Relaxed crystal structures

Lu6MoO12 (R-3), relaxed in HSE06:
{"group": "R-3", "cell": {"a": 9.606, "c": 9.146}, "sites": [["Lu", "18f", 0.0398, 0.7862, 0.6426], ["Mo", "3a", 0, 0, 0], ["O", "18f", 0.0303, 0.8086, 0.3989], ["O", "18f", 0.0337, 0.8518, 0.8862]]}
